Relaxed structures from a DFT study of the gas-phase addition WO2Cl2 + H2 → W(OH)2Cl2

They can include metastable forms and fragments. Learned potentials proposed many of the starting structures.

A free molecule (2 Cl, 2 H, 2 O and 1 W atoms, triplet), relaxed in ωB97X-D3(BJ):
7
pbc="F F F"
W -0.179 0.334 -0.245
Cl 1.939 -0.449 0.116
Cl -0.026 2.097 -1.67
O -0.904 -1.265 -0.928
H -0.334 -2.036 -1.064
O -0.586 0.717 1.554
H 0.09 0.6 2.238

A free molecule (2 Cl, 2 H, 2 O and 1 W atoms, singlet), relaxed in ωB97X-D3(BJ):
7
pbc="F F F"
W -0.199 -0.006 -0.23
Cl 0.976 0.029 -2.171
Cl -2.284 -0.07 0.664
O 0.054 1.786 0.123
H 0.575 2.304 0.743
O 0.164 -1.779 0.125
H 0.713 -2.263 0.747
